Relaxed crystal structures

BaTm63 (Fm-3m), relaxed in PBEsol:
{"group": "Fm-3m", "cell": {"a": 19.401}, "sites": [["Ba", "4a", 0, 0, 0], ["Tm", "48h", 0, 0.1281, 0.1281], ["Tm", "24e", 0.2501, 0, 0], ["Tm", "96k", 0.1251, 0.1251, 0.2504], ["Tm", "24d", 0, 0.25, 0.25], ["Tm", "48i", 0.5, 0.1249, 0.1249], ["Tm", "8c", 0.25, 0.25, 0.25], ["Tm", "4b", 0.5, 0.5, 0.5]]}
